Relaxed structures from a DFT study of randomly placed interstitial N atoms in NiSi (Pnma); 6.2 per 100 lattice sites

They can include metastable forms, forms that only their symmetry keeps from distorting, and reference structures, such as a clean host or a free molecule. Many lattices were held, and may come from another functional. Learned potentials proposed many of the starting structures, and made any amorphous part.

A periodic cell (12 N, 96 Ni and 96 Si atoms), relaxed in PBEsol with the lattice free:
204
Lattice="0.0055 7.093 -10.9661 -10.1052 -7.0926 -5.4778 -10.1202 7.1025 5.4936" pbc="T T T"
Ni -10.152 -0.802 -14.704
Si -11.733 0.883 -14.219
Si -13.527 2.579 -13.258
Si -8.505 2.6 -13.162
Ni -15.09 4.149 -12.672
Ni -10.056 4.366 -12.707
Ni -10.071 0.914 -12.634
Ni -4.998 4.367 -12.642
Ni -7.531 4.388 -12.051
Ni -12.566 0.924 -12.004
Ni -12.568 4.283 -12
Ni -7.501 0.95 -11.913
Si -15.794 6.126 -11.455
Si -11.045 6.112 -11.522
Si -5.911 6.157 -11.514
Si -11.028 -0.792 -11.431
Si -10.989 2.645 -11.419
Si -5.965 2.697 -11.375
Si -14.247 0.951 -10.537
Si -9.208 4.395 -10.491
Si -9.215 0.962 -10.405
Si -14.241 4.341 -10.431
Si -4.143 4.442 -10.432
Si -9.471 -2.578 -10.349
Ni -12.727 6.145 -9.966
Ni -7.639 6.138 -10.035
Ni -12.689 -0.799 -9.876
Ni -7.627 -0.638 -9.866
Ni -12.694 2.662 -9.852
Ni -2.567 6.222 -9.941
Ni -7.624 2.713 -9.807
Ni -17.778 6.441 -9.838
Ni -10.228 -4.435 -9.268
Ni -15.257 2.576 -9.335
Ni -15.211 6.194 -9.314
Ni -10.22 6.154 -9.323
Ni -5.071 6.211 -9.278
Ni -10.212 -0.782 -9.198
Ni -10.162 2.705 -9.208
Ni -5.108 2.709 -9.151
Si -6.689 7.86 -8.806
Si -11.774 -2.6 -8.701
Si -11.725 0.929 -8.672
Si -6.63 0.932 -8.665
Si -11.762 4.471 -8.699
Si -6.634 4.52 -8.728
Si -1.598 4.514 -8.733
Si -16.811 4.635 -8.688
Si -11.806 7.88 -8.746
Si -16.685 7.998 -8.598
Si -8.555 6.185 -7.848
Si -8.285 9.627 -7.756
Si -13.507 -0.836 -7.666
Si -8.522 -0.829 -7.684
Si -3.355 2.76 -7.722
Si -13.559 6.254 -7.694
Si -3.39 6.258 -7.731
Si -18.593 6.359 -7.676
Si -13.472 9.798 -7.67
Si -13.25 2.684 -7.585
Si -8.513 2.718 -7.637
N -14.972 2.759 -7.451
N -9.992 9.783 -7.496
Ni -10.028 -2.647 -7.21
Ni -4.902 0.867 -7.161
Ni -4.929 4.541 -7.155
Ni -5.005 7.968 -7.247
Ni -15.06 0.781 -7.115
Ni -10.061 0.938 -7.123
Ni -10.075 4.427 -7.149
Ni -20.142 4.585 -7.129
Ni -10.085 7.795 -7.119
Ni -15.045 8.123 -7.106
Ni -15.131 4.722 -7.047
Ni -10.019 11.738 -7.044
Ni -7.47 -2.666 -6.7
Ni -7.516 7.802 -6.639
Ni -7.495 11.328 -6.614
Ni -12.593 -2.655 -6.513
Ni -7.549 0.767 -6.482
Ni -2.43 4.513 -6.526
Ni -17.614 4.613 -6.545
Ni -7.539 4.744 -6.538
Ni -12.586 7.998 -6.497
Ni -12.557 11.546 -6.457
Ni -12.521 0.868 -6.404
Ni -12.57 4.526 -6.445
N -7.386 2.755 -6.241
Si -11.03 -4.45 -6.059
Si -5.658 2.695 -6.105
Si -11.016 -0.903 -6.009
Si -5.958 -0.875 -6.013
Si -16.091 2.695 -6.043
Si -5.896 6.249 -5.987
Si -6.004 9.679 -5.986
Si -11.063 9.786 -6.04
Si -11.002 2.696 -5.933
Si -11.035 6.179 -5.937
Si -16.017 6.413 -5.906
Si -10.992 13.365 -5.934
Si -9.277 -6.133 -5.001
Si -14.293 -2.794 -4.97
Si -9.463 -2.705 -4.966
Si -14.261 0.85 -4.9
Si -9.319 0.799 -4.911
Si -4.387 0.777 -4.9
Si -14.268 4.537 -4.888
Si -9.25 4.477 -4.925
Si -4.083 4.54 -4.92
Si -9.536 7.998 -4.87
Si -14.232 8.072 -4.887
Si -9.158 11.653 -4.895
N -7.746 -2.713 -4.774
N -7.817 8.071 -4.76
N -2.671 0.83 -4.713
N -17.871 4.484 -4.663
Ni -12.698 -4.496 -4.508
Ni -12.737 -0.982 -4.457
Ni -7.594 -4.682 -4.35
Ni -7.649 -0.75 -4.359
Ni -7.714 2.443 -4.386
Ni -17.785 2.499 -4.447
Ni -12.712 2.696 -4.399
Ni -2.587 2.836 -4.42
Ni -12.713 6.294 -4.42
Ni -12.688 9.826 -4.424
Ni -7.7 6.114 -4.296
Ni -7.644 10.047 -4.334
Ni -15.316 -1.006 -3.91
Ni -15.219 2.694 -3.869
Ni -10.208 -4.478 -3.761
Ni -10.23 -0.949 -3.754
Ni -5.144 2.541 -3.835
Ni -5.097 6.489 -3.83
Ni -10.208 9.89 -3.811
Ni -5.146 -1.011 -3.737
Ni -10.209 2.657 -3.746
Ni -10.239 6.202 -3.698
Ni -15.21 6.3 -3.718
N -5.237 4.511 -3.529
Si -11.768 0.844 -3.365
Si -11.763 -2.767 -3.274
Si -6.676 -2.745 -3.286
Si -1.556 0.818 -3.317
Si -16.749 0.945 -3.265
Si -6.946 4.308 -3.303
Si -16.726 4.469 -3.298
Si -11.744 4.48 -3.304
Si -6.729 8.04 -3.306
Si -6.651 0.829 -3.177
Si -11.751 8.061 -3.246
Si -18.649 2.661 -2.266
Si -13.264 -1.002 -2.242
Si -3.446 -0.985 -2.203
Si -8.511 -0.944 -2.197
Si -8.503 2.496 -2.237
Si -3.368 2.607 -2.208
Si -13.591 2.737 -2.209
Si -13.507 6.3 -2.234
Si -8.547 9.936 -2.2
Si -8.551 6.218 -2.125
N -14.973 -0.918 -2.018
Ni -10.063 0.762 -1.776
Ni -4.946 0.831 -1.737
Ni -15.052 1.068 -1.665
Ni -10.012 4.43 -1.741
Ni -15.102 4.483 -1.693
Ni -10.046 8.044 -1.717
Ni -4.971 4.232 -1.65
Ni -7.576 8.217 -1.2
Ni -12.541 0.736 -1.131
Ni -2.448 0.815 -1.127
Ni -17.639 1.088 -1.073
Ni -7.527 4.148 -1.098
Ni -12.571 4.655 -1.128
Ni -12.502 8.129 -1.103
Ni -7.531 0.783 -1.015
N -17.485 -0.898 -0.77
N -12.473 2.695 -0.786
N -7.459 6.191 -0.714
Si -10.757 2.6 -0.64
Si -5.742 6.116 -0.58
Si -10.944 6.196 -0.556
Si -5.966 2.518 -0.5
Si -16.013 2.672 -0.481
Si -10.965 9.863 -0.545
Si -9.249 0.754 0.447
Si -4.11 0.834 0.463
Si -14.292 4.444 0.504
Si -9.225 4.351 0.524
Si -9.263 8.01 0.515
Si -14.22 0.903 0.562
Ni -7.7 2.523 1.002
Ni -12.669 5.957 1.113
Ni -12.733 2.662 1.15
Ni -7.695 6.198 1.23
Ni -10.258 2.501 1.547
Ni -5.127 2.535 1.67
Ni -15.189 2.69 1.729
Ni -10.154 6.171 1.659
Si -6.703 4.278 2.128
Si -11.66 4.405 2.3
Si -8.51 6.251 3.305
Ni -10.07 7.993 3.771

A periodic cell (12 N, 96 Ni and 96 Si atoms), relaxed in PBEsol with the lattice free:
204
Lattice="-0.0057 0.005 -10.9665 -10.1409 -10.6413 -0.001 -10.1328 10.6325 -0.0093" pbc="T T T"
Si -9.181 0.97 -10.582
Si -9.23 -6.289 -10.488
Si -14.298 -6.213 -10.526
Si -4.178 -2.828 -10.519
Si -14.284 -2.603 -10.462
Si -14.306 0.94 -10.536
Si -14.305 4.379 -10.484
Si -9.248 8.058 -10.494
Si -9.267 -9.67 -10.396
Si -9.191 -2.818 -10.412
Si -9.209 4.474 -10.44
Si -4.187 0.945 -10.341
Ni -7.715 -1.005 -10.116
Ni -12.781 -4.48 -9.973
Ni -17.858 -0.77 -9.975
Ni -12.725 -0.771 -9.962
Ni -12.724 2.569 -9.966
Ni -12.76 6.224 -9.987
Ni -7.674 6.198 -9.954
Ni -7.654 -7.988 -9.934
Ni -7.647 -4.529 -9.915
Ni -7.656 2.747 -9.946
Ni -2.633 2.728 -9.901
Ni -2.646 -0.807 -9.714
Ni -10.167 -0.701 -9.496
Ni -5.118 -1.171 -9.38
Ni -10.167 -4.69 -9.269
Ni -15.271 -4.614 -9.326
Ni -5.16 -4.554 -9.268
Ni -15.245 -0.641 -9.29
Ni -10.123 2.516 -9.271
Ni -15.241 2.649 -9.266
Ni -10.16 6.444 -9.313
Ni -10.224 -7.945 -9.228
Ni -5.146 2.877 -9.248
Ni -10.255 9.79 -9.228
N -15.373 -2.623 -9.06
N -10.3 -2.663 -8.998
N -5.282 0.824 -8.961
N -10.313 4.48 -9.03
Si -17.096 -2.592 -8.853
Si -12.027 -2.636 -8.864
Si -7 0.818 -8.919
Si -6.715 -2.725 -8.801
Si -12.031 4.404 -8.847
Si -6.707 -6.277 -8.727
Si -11.784 -6.205 -8.719
Si -16.831 0.935 -8.729
Si -11.698 0.904 -8.724
Si -1.658 0.994 -8.737
Si -6.732 4.486 -8.713
Si -11.783 7.949 -8.732
Si -13.576 -4.428 -7.751
Si -8.549 -0.909 -7.841
Si -18.654 -0.804 -7.758
Si -13.601 6.123 -7.765
Si -8.51 -7.95 -7.728
Si -8.467 -4.525 -7.668
Si -13.493 -0.748 -7.728
Si -13.552 2.593 -7.74
Si -8.386 2.618 -7.672
Si -3.459 2.798 -7.679
Si -8.461 6.257 -7.684
Si -3.525 -0.955 -7.593
Ni -10.069 -9.656 -7.249
Ni -10.099 -6.237 -7.156
Ni -5.021 -2.781 -7.175
Ni -15.094 -2.452 -7.179
Ni -15.135 0.906 -7.17
Ni -10.016 0.891 -7.16
Ni -15.131 4.34 -7.25
Ni -10.003 4.349 -7.154
Ni -10.001 -2.722 -7.081
Ni -4.976 0.937 -7.062
Ni -5.021 4.533 -7.102
Ni -10.061 7.936 -7.128
Ni -7.496 -2.561 -6.657
Ni -7.452 0.718 -6.676
Ni -12.561 -2.627 -6.634
Ni -17.671 -2.536 -6.589
Ni -2.518 1.09 -6.587
Ni -12.589 4.365 -6.598
Ni -12.629 7.705 -6.555
Ni -7.55 -6.271 -6.509
Ni -12.58 -6.095 -6.55
Ni -17.69 0.911 -6.536
Ni -12.561 0.929 -6.481
Ni -7.512 4.476 -6.504
N -2.405 -0.9 -6.176
Si -16.156 -4.24 -6.06
Si -10.813 9.832 -6.107
Si -11.065 -7.998 -5.983
Si -6.007 -4.572 -6.031
Si -10.997 -4.44 -5.981
Si -5.823 -0.95 -6.033
Si -11.035 -0.877 -6.046
Si -16.11 -0.799 -5.961
Si -16.109 2.634 -6
Si -11.017 2.68 -5.994
Si -6.011 2.706 -5.999
Si -11.031 6.107 -6.031
Si -14.237 -2.508 -5.058
Si -14.308 4.338 -5.062
Si -9.229 -9.668 -5.015
Si -9.281 -6.267 -4.976
Si -14.549 -5.973 -5.005
Si -4.245 -2.839 -4.968
Si -14.269 0.896 -4.965
Si -9.196 4.433 -5.001
Si -9.225 8.042 -4.975
Si -9.509 -2.704 -4.874
Si -9.458 0.942 -4.938
Si -4.286 0.919 -4.909
N -7.728 0.885 -4.754
N -7.781 -2.806 -4.74
N -12.903 -6.259 -4.644
Ni -7.666 -8.016 -4.463
Ni -17.802 -0.828 -4.454
Ni -12.71 2.705 -4.477
Ni -12.765 6.042 -4.527
Ni -7.677 6.397 -4.471
Ni -7.663 -4.767 -4.357
Ni -12.738 -4.234 -4.439
Ni -12.716 -0.859 -4.446
Ni -7.67 -0.961 -4.28
Ni -2.665 -0.707 -4.256
Ni -2.613 2.41 -4.342
Ni -7.699 2.81 -4.33
Ni -10.206 -7.984 -3.77
Ni -5.157 -4.609 -3.803
Ni -15.254 -4.045 -3.832
Ni -5.132 -1.005 -3.789
Ni -15.237 -0.843 -3.754
Ni -10.292 -0.836 -3.844
Ni -15.231 2.635 -3.79
Ni -10.21 2.738 -3.758
Ni -10.153 6.022 -3.805
Ni -10.186 9.996 -3.827
Ni -10.259 -4.539 -3.734
Ni -5.197 2.568 -3.702
N -10.379 8.01 -3.601
N -5.297 4.559 -3.528
Si -12.098 7.9 -3.44
Si -11.789 -6.279 -3.262
Si -6.667 -2.867 -3.284
Si -16.819 0.916 -3.262
Si -6.596 0.854 -3.273
Si -11.833 0.967 -3.3
Si -7.004 4.581 -3.28
Si -6.689 -6.357 -3.19
Si -11.757 -2.667 -3.191
Si -16.87 -2.539 -3.208
Si -11.744 4.421 -3.216
Si -1.6 0.917 -3.101
Si -13.557 2.676 -2.256
Si -13.592 6.002 -2.307
Si -8.509 -7.998 -2.25
Si -8.542 -4.602 -2.195
Si -13.593 -4.309 -2.172
Si -13.542 -0.877 -2.219
Si -18.612 -0.781 -2.231
Si -8.511 2.729 -2.161
Si -8.47 6.265 -2.181
Si -3.498 -0.91 -2.132
Si -3.438 2.569 -2.145
N -9.938 -0.954 -1.965
Si -8.209 -0.946 -2.011
Ni -5.003 -2.809 -1.756
Ni -15.133 0.924 -1.759
Ni -10.058 1.062 -1.819
Ni -10.12 -6.307 -1.717
Ni -15.135 4.335 -1.712
Ni -4.956 4.379 -1.677
Ni -10.024 7.998 -1.711
Ni -10.055 -9.697 -1.633
Ni -10.081 -2.935 -1.568
Ni -15.162 -2.596 -1.612
Ni -10.07 4.469 -1.61
Ni -4.999 0.845 -1.547
Ni -12.649 7.685 -1.241
Ni -12.637 -6.183 -1.13
Ni -7.506 -2.862 -1.09
Ni -12.61 0.92 -1.099
Ni -7.453 0.96 -1.073
Ni -7.539 -6.304 -0.997
Ni -17.665 -2.577 -1.008
Ni -12.574 -2.61 -0.969
Ni -17.692 0.937 -1.02
Ni -12.58 4.365 -0.984
Ni -7.524 4.488 -1.038
Ni -2.47 0.988 -0.903
N -2.413 -1.028 -0.681
Si -5.896 -1.042 -0.559
Si -11.088 -0.817 -0.614
Si -5.972 6.202 -0.556
Si -11.084 -7.954 -0.462
Si -11.063 -4.577 -0.489
Si -5.966 -4.561 -0.518
Si -16.123 -0.775 -0.535
Si -16.092 2.617 -0.5
Si -11.028 2.636 -0.541
Si -5.959 2.714 -0.506
Si -11.041 6.239 -0.539
Si -10.83 9.775 -0.5

A periodic cell (12 N, 96 Ni and 96 Si atoms), relaxed in PBEsol with the lattice free:
204
Lattice="5.0904 -0.0253 -10.9574 10.1628 7.0877 5.4858 5.0901 -14.1633 -0.0309" pbc="T T T"
Si 11.124 -13.316 -10.396
Si 5.975 -2.649 -10.408
Ni 7.557 -8.05 -9.962
Ni 7.486 -4.549 -9.932
Ni 7.522 -0.962 -9.922
Ni 10.132 -11.516 -9.247
Ni 10.055 -7.903 -9.243
Ni 10.01 -4.666 -9.22
Ni 5.021 -0.87 -9.146
Si 8.425 -2.821 -8.773
Si 8.543 -9.738 -8.73
Si 13.638 -9.615 -8.741
Si 8.397 -6.294 -8.712
Si 8.468 0.852 -8.735
Si 11.823 -11.483 -7.678
Si 6.68 -8.058 -7.727
Si 11.772 -7.87 -7.676
Si 11.737 -4.609 -7.704
Si 6.728 -4.469 -7.69
Si 6.755 -0.967 -7.72
Si 11.754 2.69 -7.639
N 10.35 -0.888 -7.484
Si 12.078 -0.924 -7.445
Ni 10.253 -9.673 -7.261
Ni 15.364 -9.599 -7.265
Ni 10.186 -2.936 -7.261
Ni 10.133 -6.27 -7.176
Ni 5.166 -2.777 -7.186
Ni 5.213 0.968 -7.175
Ni 15.357 -6.182 -7.098
Ni 10.16 1.126 -7.096
Ni 7.746 -12.992 -6.625
Ni 12.786 -9.675 -6.614
Ni 12.774 -2.866 -6.591
Ni 7.711 0.761 -6.613
Ni 7.684 -9.715 -6.507
Ni 7.632 -6.27 -6.526
Ni 7.675 -2.722 -6.54
Ni 12.781 0.979 -6.473
Ni 12.783 4.484 -6.539
Ni 12.784 -6.2 -6.396
Ni 17.922 -6.175 -6.388
Si 9.222 -0.999 -6.099
Si 14.397 -1.036 -6.054
Si 4.474 -0.926 -6.121
Si 9.308 -11.391 -6.031
Si 9.233 -7.991 -5.991
Si 14.391 -7.945 -5.969
Si 9.208 -4.523 -5.999
Si 14.399 -4.452 -5.967
Si 14.372 2.734 -6.022
Si 9.264 2.851 -5.987
Si 14.358 6.24 -5.869
Si 11.099 -9.634 -5.055
Si 16.217 -2.75 -5.112
Si 5.973 -9.723 -4.999
Si 5.949 -6.213 -4.988
Si 11.039 -6.228 -4.976
Si 11.063 -2.818 -5.031
Si 5.959 -2.748 -4.966
Si 16.15 0.785 -4.951
Si 11.005 0.95 -4.965
Si 11.09 4.505 -4.97
Si 16.207 -6.153 -4.909
Si 5.729 0.99 -4.934
Ni 12.545 -1.011 -4.675
N 7.444 0.965 -4.723
Ni 7.53 -7.948 -4.488
Ni 12.694 -7.922 -4.478
Ni 7.542 -4.502 -4.492
Ni 12.671 -4.475 -4.473
Ni 17.793 -4.365 -4.503
Ni 12.601 2.736 -4.529
Ni 7.597 -11.433 -4.443
Ni 17.77 -7.954 -4.363
Ni 7.552 -1.13 -4.413
Ni 7.602 2.996 -4.361
Ni 2.466 -1.018 -4.327
Ni 10.082 -0.955 -3.95
Ni 15.217 -1.221 -3.889
Ni 4.937 -0.855 -3.898
Ni 10.095 -11.328 -3.829
Ni 5.013 -7.979 -3.811
Ni 10.111 -7.973 -3.8
Ni 15.264 -7.92 -3.768
Ni 4.994 -4.487 -3.793
Ni 10.115 -4.494 -3.788
Ni 15.22 -4.39 -3.789
Ni 10.102 2.74 -3.771
Ni 15.18 2.767 -3.812
N 15.014 0.764 -3.58
Si 13.292 0.824 -3.487
Si 8.608 0.883 -3.4
Si 8.495 -9.63 -3.263
Si 8.521 -6.231 -3.295
Si 13.684 -6.181 -3.295
Si 18.749 -6.124 -3.311
Si 8.566 -2.797 -3.281
Si 13.578 -2.697 -3.317
Si 3.381 0.909 -3.313
Si 13.643 4.39 -3.261
Si 13.701 -9.566 -3.2
Si 3.409 -2.806 -3.23
Si 11.77 -0.981 -2.399
Si 6.697 -7.95 -2.277
Si 11.838 -7.909 -2.286
Si 6.71 -4.513 -2.297
Si 11.838 -4.45 -2.278
Si 16.906 -4.305 -2.304
Si 11.813 2.648 -2.287
Si 6.766 -11.492 -2.231
Si 16.9 -7.936 -2.185
Si 6.979 -1.019 -2.211
Si 1.758 -0.876 -2.163
Si 7.065 2.804 -2.151
N 5.25 -1.032 -1.974
N 10.436 -11.421 -1.929
Ni 10.294 0.826 -1.868
Ni 5.114 -6.25 -1.764
Ni 10.265 -6.202 -1.82
Ni 15.406 -6.113 -1.779
Ni 5.18 -9.709 -1.689
Ni 10.266 -2.765 -1.701
Ni 15.278 -2.669 -1.702
Ni 5.197 0.853 -1.68
Ni 15.317 0.931 -1.687
Ni 10.206 -9.435 -1.583
Ni 5.099 -3.023 -1.605
Ni 10.274 4.488 -1.594
Ni 12.778 -2.613 -1.153
Ni 12.777 0.788 -1.226
Ni 7.832 0.862 -1.25
Ni 7.71 -9.719 -1.109
Ni 7.666 -6.216 -1.106
Ni 12.842 -6.17 -1.119
Ni 7.781 -2.838 -1.089
Ni 12.754 4.239 -1.07
Ni 12.885 -9.525 -1.026
Ni 2.568 -2.762 -1.024
Ni 2.65 0.907 -1.04
N 12.916 6.274 -0.757
Si 9.248 -11.461 -0.561
Si 4.088 -1.026 -0.579
Si 9.334 -0.922 -0.609
Si 14.374 -0.847 -0.561
Si 9.369 2.591 -0.639
Si 4.162 -7.96 -0.535
Si 9.273 -7.753 -0.455
Si 14.505 -7.79 -0.534
Si 4.075 -4.612 -0.475
Si 9.328 -4.586 -0.519
Si 14.38 -4.458 -0.539
Si 14.293 2.593 -0.512
Si 5.924 -6.227 0.414
Si 11.139 -6.174 0.404
Si 11.117 0.786 0.352
Si 16.26 -6.076 0.487
Si 5.752 -9.673 0.574
Si 10.739 -9.578 0.646
Si 5.707 -2.881 0.594
Si 10.824 -2.72 0.56
Si 5.599 0.841 0.632
N 7.332 0.823 0.645
Si 11.102 4.353 0.582
N 12.462 -9.678 0.829
N 7.473 -9.623 0.798
N 7.431 -2.769 0.799
N 12.546 -2.714 0.763
Ni 12.67 -0.733 1.028
Ni 12.62 2.585 1.029
Ni 7.523 -11.617 1.054
Ni 7.572 -7.644 1.105
Ni 12.779 -7.649 1.066
Ni 7.578 -4.74 1.051
Ni 12.748 -4.675 1.086
Ni 7.563 2.617 1.071
Ni 7.553 -0.933 1.257
Ni 4.863 -1.052 1.585
Ni 10.08 -0.871 1.648
Ni 10.132 2.337 1.56
Ni 15.306 -7.764 1.665
Ni 10.132 -4.558 1.713
Ni 15.255 -4.37 1.717
Ni 4.912 2.707 1.709
Ni 10.124 -7.741 1.763
N 9.987 4.327 1.965
Si 8.547 -2.852 2.226
Si 13.674 -2.666 2.171
Si 13.592 0.882 2.246
Si 8.536 0.874 2.27
Si 8.344 4.631 2.314
Si 8.546 -6.166 2.431
Si 13.771 -6.153 2.372
Si 11.75 -0.867 3.216
Si 11.842 -7.781 3.294
Si 11.854 -4.501 3.262
Si 11.738 2.561 3.266
Ni 10.271 -2.74 3.656
Ni 15.415 -6.195 3.866
Ni 10.192 0.882 3.871
Ni 10.271 4.618 3.886
Ni 12.805 -2.656 4.317
Ni 12.711 0.805 4.455
Si 14.416 -4.412 4.957
